Relaxed structures: amorphous Zn50Si28Ga22 oxide

A learned potential made each cell by melting and quenching, and DFT then relaxed it at 0 K.

A cell of the glass, with its volume free (Ga10O60Si12Zn21), relaxed in r2SCAN+rVV10:
103
Lattice="10.9163 0 0 0 10.9163 0 0 0 10.9163" pbc="T T T"
O 10.548 3.978 0.062
Si 9.291 10.326 0.09
O 9.26 6.381 0.222
O 1.996 3.268 0.276
Zn 10.731 7.541 0.336
Zn 2.364 5.201 0.443
O 6.352 6.242 0.744
Zn 7.792 7.686 0.689
Zn 3.944 2.816 0.753
O 8.048 9.597 0.824
O 9.572 0.762 0.967
O 8.09 4.113 1.008
Ga 2.145 8.61 1.097
O 1.815 10.487 1.312
Ga 8.278 2.158 1.436
O 3.846 4.693 1.594
Zn 0.455 3.062 1.707
Zn 4.583 6.8 1.662
O 3.846 1.302 1.896
O 0.614 7.933 2.202
Zn 6.976 5.121 2.324
O 3.432 8.136 2.283
Si 2.461 0.59 2.407
O 8.129 7.677 2.643
O 7.13 1.332 2.705
O 1.25 1.625 2.747
O 9.677 2.716 2.67
Zn 7.822 9.791 2.839
Zn 10.39 0.796 2.857
Zn 4.95 0.082 3.238
O 5.944 3.59 3.191
Ga 4.411 4.62 3.355
O 5.397 6.183 3.397
O 6.036 9.503 3.43
O 1.493 5.85 3.662
Si 0.669 7.307 3.692
O 2.99 10.714 3.723
O 8.267 5.293 3.785
O 9.42 10.403 3.751
Si 6.516 2.235 3.914
Si 8.578 6.864 3.931
Zn 3.065 8.834 4.058
Zn 9.373 3.804 4.312
O 10.139 6.949 4.329
Zn 5.768 7.865 4.345
O 3.117 3.888 4.443
O 5.254 1.505 4.62
O 0.436 3.639 4.765
Si 1.686 4.657 4.761
O 1.316 8.292 4.799
O 7.716 2.586 4.959
O 7.696 7.564 5.161
O 4.127 7.883 5.451
Zn 3.715 2.23 5.562
Zn 9.574 10.552 5.566
O 1.996 1.426 6.187
O 1.877 5.243 6.259
Zn 0.359 2.528 6.4
O 9.603 8.863 6.541
O 9.311 4.016 6.565
O 3.3 10.04 6.572
O 9.697 1.251 6.662
Ga 8.256 2.511 6.712
Si 8.165 8.09 6.681
Zn 0.548 8.36 6.674
Si 3.561 8.445 6.848
O 7.091 9.207 7.116
Si 2.203 0.165 7.195
O 4.367 2.767 7.298
O 0.802 10.283 7.406
O 2.201 7.788 7.523
O 8.228 6.804 7.609
Si 1.364 5.156 7.791
Ga 9.265 5.358 7.827
O 0.061 6.086 8.026
O 7.185 2.226 8.12
O 0.918 3.583 8.099
O 4.517 8.18 8.123
Zn 10.25 0.268 8.312
Zn 4.222 4.274 8.51
O 2.82 0.645 8.641
Ga 4.474 1.477 8.639
Ga 6.009 9.133 8.575
O 2.643 5.437 8.778
O 5.685 0.015 9.007
O 5.839 5.248 9.135
Ga 7.279 0.888 9.398
O 8.602 4.512 9.355
Ga 2.764 7.43 9.395
O 8.741 10.698 9.452
O 0.339 1.196 9.676
Zn 6.743 3.572 9.698
Ga 0.769 2.925 9.838
O 6.588 7.889 9.811
O 4.716 2.816 9.915
Si 5.747 6.515 10.139
O 2.566 9.078 10.226
Zn 1.538 10.695 10.208
O 4.187 6.801 10.5
O 10.58 9.396 10.713
O 7.233 1.993 10.816
Si 9.133 4.79 10.872
O 1.583 6.831 10.883

A cell of the glass, with its volume free (Ga8O57Si12Zn21), relaxed in r2SCAN+rVV10:
98
Lattice="10.6848 0 0 0 10.6848 0 0 0 10.6848" pbc="T T T"
Zn 1.336 4.031 0.013
O 4.626 0.965 0.21
O 3.276 3.536 0.215
Si 0.723 1.222 0.256
Ga 10.11 6.551 0.567
Si 6.863 6.293 0.677
O 10.077 0.451 0.788
Ga 2.304 7.663 0.898
O 3.277 9.266 0.917
O 8.421 6.224 1.043
O 6.301 7.797 1.137
Zn 4.022 4.968 1.2
O 0.688 5.267 1.292
O 0.49 7.897 1.321
Ga 7.601 9.087 1.335
O 6.995 0.257 1.355
Zn 8.567 1.491 1.625
O 1.511 1.726 1.623
O 5.845 5.385 1.577
Zn 3.464 2.215 1.692
Zn 10.616 9.589 1.789
O 3.243 6.572 2.009
O 8.322 3.308 2.084
Zn 4.322 9.829 2.373
Zn 5.062 6.969 2.776
Ga 1.396 4.817 2.942
O 8.462 9.115 2.926
O 4.284 0.981 2.998
O 3.109 4.043 3.001
Ga 0.586 1.596 3.33
O 0.033 3.48 3.322
Si 9.091 3.892 3.336
O 9.422 1.082 3.447
O 0.899 10.295 3.389
O 9.102 5.528 3.578
O 5.133 8.716 3.6
Zn 6.905 9.174 4.172
Zn 9.801 9.81 4.22
O 6.624 0.602 4.33
Si 5.091 1.216 4.418
O 0.881 5.829 4.429
O 5.322 5.783 4.542
O 1.871 1.795 4.629
Ga 4.159 4.289 4.553
Si 10.009 6.389 4.611
O 10.238 7.974 4.703
Zn 2.345 10.627 4.721
Ga 8.187 1.449 4.808
O 5.135 2.772 4.803
O 8.426 3.293 4.786
O 7.175 7.625 5.353
O 4.318 0.312 5.561
O 8.94 0.082 5.836
Si 5.931 6.692 5.786
O 3.013 4.583 5.983
O 9.513 5.977 6.147
Zn 1.999 2.734 6.233
Zn 1.054 5.132 6.319
Zn 0.813 8.287 6.252
O 2.156 9.59 6.306
O 4.64 7.505 6.387
Zn 8.969 4.127 6.481
O 0.21 3.494 6.681
Zn 4.075 9.263 6.665
Zn 8.537 7.521 6.944
O 6.462 5.71 7.026
Zn 3.425 6.192 7.089
O 1.514 6.773 7.329
O 9.998 8.877 7.291
Si 9.572 10.434 7.327
Zn 4.632 1.252 7.391
O 6.471 1.495 7.359
O 0.116 0.767 7.599
O 2.983 2.167 7.798
Zn 1.945 0.283 7.886
O 8.505 3.1 8.05
O 7.28 8.228 8.122
Zn 10.409 2.589 8.314
O 3.796 10.262 8.347
Si 7.068 2.479 8.472
Si 5.905 5.314 8.535
O 8.486 10.616 8.501
O 5.992 3.698 8.636
O 4.304 5.507 8.638
Zn 3.416 3.714 8.912
O 1.662 4.797 8.919
Si 1.255 6.383 8.951
Si 7.674 9.342 9.17
O 10.406 6.487 9.434
O 6.268 10.026 9.731
O 6.684 5.987 9.764
O 2.271 7.316 9.784
O 1.723 0.324 10.02
O 7.077 1.875 10.011
O 0.246 2.542 10.133
Ga 3.482 10.343 10.143
O 8.541 8.881 10.474
Si 6.214 0.669 10.659

A cell of the glass, with its volume free (Ga10O58Si11Zn21), relaxed in r2SCAN+rVV10:
100
Lattice="10.6867 0 0 0 10.6867 0 0 0 10.6867" pbc="T T T"
O 6.478 0.354 0.133
Si 5.033 1.183 0.052
O 7.694 7.279 0.097
O 6.739 3.74 0.183
Zn 1.308 8.14 0.309
O 10.389 6.926 0.388
O 3.356 4.493 0.496
Si 8.299 3.644 0.628
O 0.36 3.116 0.962
O 3.085 7.809 0.959
Zn 2.392 0.312 1.15
O 0.797 9.937 1.086
Zn 5.09 3.906 1.163
O 8.755 9.733 1.395
O 4.83 1.941 1.497
O 8.574 2.235 1.476
Ga 7.723 0.61 1.553
Zn 2.152 3.494 1.609
O 8.594 4.775 1.702
Zn 7.261 8.377 1.656
Ga 9.455 6.315 1.897
Si 10.252 9.872 2.118
Ga 10.494 2.228 2.448
Ga 3.837 8.424 2.535
O 1.836 1.713 2.593
O 5.648 8.107 2.643
O 3.454 10.211 2.65
O 4.918 4.785 2.854
O 8.232 7.294 3.02
O 6.873 0.271 3.131
O 10.067 0.535 3.056
O 10.655 8.637 3.064
Zn 5.367 1.411 3.32
O 1.832 4.415 3.388
O 10.434 6.052 3.498
Zn 3.281 5.603 3.601
Ga 2.544 0.572 3.881
O 10.173 3.386 3.928
O 3.009 7.404 3.851
O 6.575 2.979 4.095
Si 0.429 4.724 4.138
Si 5.679 4.31 4.204
Zn 6.481 7.399 4.191
Ga 9.532 7.828 4.238
O 4.093 1.139 4.828
O 6.525 5.547 4.79
Zn 8.404 3.227 4.939
Zn 7.436 0.126 4.966
O 1.503 10.302 5.016
O 8.802 9.4 5.085
Zn 10.336 10.677 5.118
O 4.365 4.131 5.207
Zn 2.346 8.565 5.216
O 4.138 9.219 5.625
O 8.854 1.455 5.694
O 0.693 5.083 5.729
Si 4.476 0.073 6.049
O 9.847 7.249 5.983
O 6.954 7.604 6.186
O 8.548 4.555 6.337
O 6.071 10.653 6.318
Ga 7.219 5.766 6.611
Si 0.28 6.334 6.693
Si 4.345 4.602 6.763
O 3.887 6.158 6.761
O 1.621 7.323 6.817
Zn 8.626 8.636 6.885
Zn 5.453 8.528 7.034
O 10.205 10.635 7.235
Si 9.218 1.277 7.321
O 5.886 4.553 7.342
O 3.622 0.411 7.402
O 3.375 3.766 7.693
Si 2.933 6.991 7.805
O 10.159 2.494 7.851
Zn 9.32 4.215 8.037
O 7.886 1.015 8.161
O 10.451 5.919 8.186
O 3.83 8.255 8.168
Zn 3.273 1.964 8.397
O 7.772 6.267 8.515
O 9.205 8.693 8.747
O 6.364 8.563 8.887
Zn 3.11 9.859 8.906
Ga 10.552 10.024 8.996
O 2.458 6.186 9.113
Zn 7.286 10.247 9.12
Zn 5.929 3.929 9.153
O 1.387 9.083 9.245
Zn 2.379 4.298 9.407
O 4.967 2.24 9.5
O 1.785 2.507 9.503
Ga 9.392 6.992 9.493
Si 6.688 7.08 9.516
O 5.44 6.082 9.74
Ga 10.653 2.362 9.869
O 9.17 3.7 9.931
O 9.992 0.681 10.066
O 3.761 0.177 10.467
Zn 3.797 6.389 10.682

A cell of the glass, with its volume free (Ga10O60Si12Zn21), relaxed in r2SCAN+rVV10:
103
Lattice="10.8276 0 0 0 10.8276 0 0 0 10.8276" pbc="T T T"
Zn 9.293 0.195 0.083
O 10.327 6.692 0.067
O 1.833 10.548 0.144
O 7.519 5.223 0.311
Si 9.474 8.088 0.303
Ga 6.135 0.593 0.477
O 4.936 4.724 0.526
O 3.888 7.179 0.463
Si 1.37 1.179 0.699
O 2.343 4.987 0.753
O 10.558 1.376 0.994
O 10.436 4.028 0.992
Zn 7.062 8.819 1.318
O 7.738 10.778 1.27
Zn 9.114 5.348 1.361
Zn 6.229 5.684 1.73
O 8.849 7.83 1.778
O 5.121 1.083 1.943
Zn 1.98 10.015 2.091
O 1.977 1.179 2.23
O 6.103 7.509 2.408
Zn 4.073 7.711 2.429
Ga 10.399 2.877 2.465
Ga 2.319 4.73 2.63
O 3.809 9.669 2.577
O 0.898 8.686 2.774
O 2.49 6.542 3.005
Zn 5.156 2.788 3.054
Si 4.775 0 3.168
Zn 7.852 0.399 3.244
O 8.946 4.298 3.219
O 6.322 4.452 3.161
O 1.049 3.645 3.338
Zn 9.719 8.421 3.405
O 7.132 2.144 3.608
O 3.72 4.04 3.609
Si 1.356 7.473 3.732
O 6.16 10.069 3.666
O 9.561 10.33 3.666
Si 7.544 3.693 3.913
O 10.787 6.69 3.877
Zn 2.092 1.877 4.044
O 9.87 1.959 3.961
Ga 6.271 8.182 4.232
O 4.176 1.063 4.252
O 4.473 7.755 4.419
O 8.131 8.307 4.592
Si 10.247 0.559 4.681
Zn 10.105 5.159 4.714
O 0.992 0.491 5.071
O 1.984 8.04 5.127
O 7.519 3.985 5.524
Ga 3.549 4.347 5.462
Si 3.517 8.097 5.676
O 2.66 2.681 5.793
O 9.37 0.487 6.117
O 10.355 3.927 6.133
O 9.048 6.327 6.051
O 6.486 7.311 6.08
Si 8.084 7.586 6.068
Zn 4.261 1.548 6.167
O 5.161 4.512 6.253
O 3.929 9.553 6.259
O 2.106 5.103 6.396
Ga 1.221 3.535 6.801
Si 6.548 3.674 6.892
O 3.727 7.088 6.889
O 5.878 2.165 6.951
Zn 9.608 2.244 6.998
Zn 1.492 0.593 7.076
Zn 9.012 4.806 7.302
O 8.358 8.675 7.318
Zn 5.374 6.249 7.4
Ga 9.529 10.14 7.588
O 3.366 0.686 7.698
O 8.044 3.034 7.746
O 0.569 2.155 7.793
Si 4.139 10.102 7.795
Zn 2.304 6.331 7.932
O 0.447 10.031 7.922
O 5.749 10.272 8.093
O 6.489 4.781 8.263
Zn 6.908 1.288 8.363
O 9.214 6.097 8.698
O 0.911 7.396 8.811
Ga 7.118 9.144 8.833
O 3.417 9.15 8.93
O 5.969 7.565 8.963
O 8.334 10.747 8.958
O 0.618 4.846 9.142
O 3.55 5.563 9.207
Si 10.687 6.281 9.319
Zn 7.448 6.3 9.527
Zn 1.236 9.325 9.535
Ga 4.629 8.339 10.043
O 6.379 1.945 10.136
Zn 6.311 3.857 10.151
O 8.087 8.175 10.244
O 1.901 2.373 10.593
Ga 1.017 3.919 10.647
Si 3.687 5.579 10.778
O 10.341 9.367 10.768
O 5.755 9.625 10.8

A cell of the glass, with its volume free (Ga8O57Si12Zn21), relaxed in r2SCAN+rVV10:
98
Lattice="10.6171 0 0 0 10.6171 0 0 0 10.6171" pbc="T T T"
Zn 10.541 2.337 0.108
O 0.987 8.199 0.073
O 8.817 3.46 0.278
O 5.548 5.662 0.843
O 8.888 10.193 0.771
Zn 9.377 5.962 0.919
Si 5.025 4.147 1.113
Zn 2.101 6.859 1.054
Zn 10.451 9 1.415
O 6.321 3.268 1.58
O 0.559 5.515 1.605
Si 7.957 3.456 1.704
O 5.767 0.049 1.787
O 0.822 2.335 1.811
Zn 7.652 0.501 2.085
Zn 1.744 4.145 2.089
O 3.762 4.131 2.098
O 9.381 7.574 2.139
O 1.554 9.813 2.079
O 8.152 4.985 2.305
Ga 1.719 0.935 2.596
O 8.551 2.221 2.57
O 6.753 7.643 2.637
O 3.517 1.301 2.837
O 2.43 6.979 2.914
Si 4.771 0.233 3.048
Si 8.205 8.189 3.109
Zn 0.366 6.506 3.312
O 4.004 9.421 3.362
O 8.38 9.781 3.35
Ga 2.209 8.653 3.599
Zn 10.445 2.549 3.735
Zn 3.625 3.048 3.695
Ga 7.177 5.9 3.708
Zn 5.283 8.058 3.93
O 1.691 3.575 3.97
O 5.692 0.821 4.229
O 5.39 6.127 4.236
O 0.386 8.29 4.166
O 0.829 0.744 4.27
Zn 10.043 10.021 4.317
O 8.303 7.37 4.54
O 7.683 4.783 5.102
O 10.323 5.554 5.133
O 4.296 3.608 5.349
O 9.726 2.965 5.422
Zn 1.473 4.725 5.479
O 2.461 8.875 5.57
O 5.745 8.91 5.649
Si 9.173 4.432 5.692
Ga 4.528 5.42 5.66
Zn 1.896 0.144 5.855
Ga 5.38 0.081 5.885
O 2.818 6.198 5.884
Zn 9.955 7.53 5.908
O 3.666 0.807 6.109
O 9.368 9.547 6.064
Zn 7.529 8.959 6.255
Ga 3.547 2.555 6.607
Si 2.379 7.621 6.62
O 1.878 3.407 6.941
Zn 7.186 5.822 6.93
O 6.774 0.426 7.081
O 5.408 5.286 7.224
O 0.889 7.382 7.247
O 8.923 4.791 7.261
O 8.142 7.424 7.325
Zn 9.953 0.07 7.362
O 0.975 1.039 7.42
O 3.4 7.994 7.819
Si 1.061 2.548 8.087
O 4.377 2.339 8.226
O 7.353 2.766 8.355
Si 7.176 1.153 8.489
Zn 5.728 3.849 8.461
O 8.77 0.719 8.822
O 10.327 3.044 8.794
Ga 8.728 4.088 8.998
O 9.659 9.029 9.03
Ga 8.724 7.444 9.054
Zn 0.877 6.913 9.188
O 5.357 7.125 9.308
Si 3.811 7.581 9.34
O 2.057 2.705 9.398
O 7.058 5.097 9.378
O 9.774 5.96 9.575
O 6.353 0.677 9.742
Si 3.598 2.258 9.681
O 2.774 6.422 9.85
Si 9.534 10.364 9.938
O 0.379 0.445 10.154
Si 6.401 6.324 10.237
O 4.495 3.483 10.331
O 3.757 8.894 10.301
O 3.46 0.893 10.494
O 7.632 7.317 10.563
Zn 2.059 9.934 10.569
Zn 5.069 10.284 10.616

A cell of the glass, with its volume free (Ga10O60Si12Zn21), relaxed in r2SCAN+rVV10:
103
Lattice="10.8037 0 0 0 10.8037 0 0 0 10.8037" pbc="T T T"
Ga 8.219 2.204 0.03
O 7.175 7.969 0.016
O 6.534 1.545 0.144
Ga 2.471 1.941 0.175
Ga 4.945 5.172 0.23
Si 10.693 10.673 0.186
O 9.68 1.172 0.528
O 3.126 5.457 0.519
Si 8.549 8.518 0.69
O 1.378 0.626 0.759
O 1.429 3.421 0.757
Zn 9.672 5.349 0.947
O 9.513 7.268 1.048
O 4.023 2.121 1.099
O 8.726 3.628 1.176
Si 5.451 1.388 1.344
Zn 10.637 2.618 1.425
Si 2.087 4.705 1.529
Zn 0.657 7.728 1.502
O 6.239 5.243 1.57
O 10.767 9.726 1.586
O 5.17 10.64 1.676
O 0.804 5.614 2.023
O 7.959 9.364 1.981
O 5.482 7.7 2.428
Zn 7.215 3.681 2.488
Ga 6.163 9.39 2.469
O 5.944 2.232 2.677
Si 6.335 6.394 2.745
Zn 1.562 10.582 2.68
O 2.917 4.287 2.862
O 1.747 8.392 3.026
Zn 9.358 10.333 2.972
O 7.906 6.758 3.11
O 10.426 2.515 3.257
Zn 3.779 2.559 3.379
O 2.259 1.406 3.481
O 8.2 0.995 3.634
O 0.128 0.066 4.121
Si 9.053 2.282 4.116
Zn 1.61 5.181 4.065
O 5.835 5.587 4.068
O 8.208 3.68 4.154
O 6.023 9.826 4.311
Zn 6.357 1.106 4.531
Si 8.734 7.182 4.462
Si 2.235 8.094 4.531
O 9.138 8.755 4.59
Ga 0.922 1.954 4.671
O 10.046 6.277 4.763
O 3.441 9.174 4.776
O 2.617 6.57 4.99
O 4.663 2.061 5.07
O 0.87 3.93 5.247
Si 4.958 9.089 5.297
Ga 10.581 9.693 5.424
Zn 9.716 4.373 5.481
O 9.79 2.172 5.576
Si 6.104 6.185 5.563
O 7.655 6.793 5.661
O 5.229 7.543 5.673
O 1.079 8.437 5.666
Zn 5.813 3.235 6.202
O 7.104 1.752 6.28
O 1.75 1.683 6.355
Zn 0.153 6.86 6.426
Zn 3.644 1.189 6.498
O 5.857 5.073 6.647
O 5.039 9.894 6.718
Zn 8.855 1.108 6.868
Zn 3.02 6.108 6.979
O 10.379 10.579 6.987
Zn 1.45 3.655 7.153
O 9.053 4.818 7.225
O 3.325 4.264 7.574
O 1.098 5.758 7.672
Zn 8.226 6.455 7.687
Zn 6.667 9.566 7.733
Ga 1.021 0.821 7.929
O 4.954 2.197 7.856
O 2.756 10.786 7.886
O 9.867 7.624 8.022
O 3.241 7.638 8.112
Ga 3.775 9.36 8.148
O 7.955 10.769 8.232
Zn 6.741 1.621 8.333
O 0.182 2.578 8.257
O 6.821 7.616 8.265
Zn 9.62 9.543 8.548
Ga 9.643 3.77 8.616
Si 4.03 3.28 8.68
O 8.192 2.727 9.095
Ga 0.201 6.551 9.143
O 2.793 2.418 9.281
O 5.249 9.308 9.363
O 0.359 10.628 9.414
O 5.046 3.955 9.74
Si 6.04 7.906 9.676
O 10.047 5.126 9.85
Zn 2.978 7.031 9.953
O 4.962 6.82 10.186
O 1.195 7.439 10.405
O 9.285 9.562 10.495
